Relaxed structures: Cm AlGa3N4(010) [wurtzite (11-20)] on R-3c Ga2O3(01-12)

1 cell of AlGa3N4(010) on 2 of Ga2O3(01-12), with [001] along [01-1-1]; the film is strained by −2.8% and −2.9% in the plane and +2.1% along its normal. The learned potential PET-MAD placed the film on the substrate, for up to three pairs of terminations. DFT then relaxed up to 6 Å on each side of the interface, with the rest of the substrate held and the rest of the film rigid, and the same atoms of each slab alone.

The strained slab of Cm AlGa3N4(010) [wurtzite (11-20)] alone (12 Al, 36 Ga and 48 N atoms), relaxed in r2SCAN+rVV10:
96
Lattice="0 5.3197 0 -9.971 0 0 0 0 32" pbc="T T F"
N -2.287 3.685 7.045
N -4.758 1.795 7.108
N -7.19 3.661 7.084
N -9.757 1.773 7.161
Ga -7.947 1.991 7.288
Ga -2.95 1.966 7.288
Al -5.438 3.445 7.332
Ga -0.484 3.476 7.302
Ga -5.336 0.932 8.708
Al -0.346 0.94 8.722
N -7.245 0.97 8.737
N -2.214 0.967 8.735
N -9.741 4.498 8.745
Ga -7.822 4.481 8.69
Ga -2.857 4.492 8.691
N -4.779 4.419 8.765
N -7.21 3.628 10.345
N -2.271 3.638 10.34
N -9.779 1.757 10.361
Ga -7.852 1.822 10.363
N -4.763 1.822 10.355
Ga -2.845 1.815 10.366
Al -5.34 3.597 10.377
Ga -0.357 3.604 10.369
Ga -5.343 0.949 11.966
Al -0.35 0.946 11.969
N -7.255 0.964 11.966
N -2.219 0.958 11.966
N -4.788 4.424 11.972
N -9.744 4.494 11.97
Ga -7.825 4.463 11.962
Ga -2.862 4.474 11.961
N -9.774 1.768 13.578
Ga -7.848 1.812 13.577
N -4.766 1.836 13.578
Ga -2.845 1.8 13.577
N -7.205 3.612 13.577
Al -5.335 3.611 13.577
N -2.272 3.619 13.577
Ga -0.357 3.613 13.578
N -7.257 0.96 15.191
Ga -5.342 0.953 15.191
N -2.22 0.952 15.191
Al -0.35 0.951 15.191
N -4.788 4.427 15.191
N -9.752 4.496 15.192
Ga -7.83 4.46 15.191
Ga -2.862 4.472 15.191
N -9.774 1.768 16.805
Ga -7.848 1.812 16.804
N -4.766 1.836 16.805
Ga -2.845 1.8 16.805
N -7.205 3.612 16.804
Al -5.335 3.611 16.805
N -2.272 3.619 16.804
Ga -0.357 3.613 16.805
N -7.257 0.96 18.418
Ga -5.342 0.953 18.419
N -2.22 0.952 18.418
Al -0.35 0.951 18.418
N -4.788 4.427 18.419
N -9.752 4.496 18.419
Ga -7.83 4.46 18.418
Ga -2.862 4.472 18.418
N -9.774 1.768 20.032
Ga -7.848 1.812 20.032
N -4.766 1.836 20.033
Ga -2.845 1.8 20.032
N -7.205 3.612 20.032
Al -5.335 3.611 20.032
N -2.272 3.619 20.032
Ga -0.357 3.613 20.033
Ga -5.345 0.945 21.625
Al -0.357 0.943 21.622
N -4.795 4.419 21.642
N -9.754 4.488 21.646
Ga -7.834 4.473 21.624
Ga -2.866 4.482 21.628
N -7.261 0.976 21.659
N -2.228 0.968 21.652
N -9.768 1.766 23.235
Ga -7.849 1.835 23.302
N -4.761 1.837 23.251
Ga -2.84 1.823 23.302
N -7.199 3.629 23.259
Al -5.331 3.598 23.272
N -2.265 3.629 23.256
Ga -0.356 3.599 23.288
Ga -5.474 0.803 24.679
Al -0.454 0.792 24.659
Ga -7.944 4.635 24.686
Ga -2.965 4.66 24.691
N -4.77 4.421 24.838
N -7.273 1.027 24.948
N -2.205 1.003 24.907
N -9.746 4.461 24.89
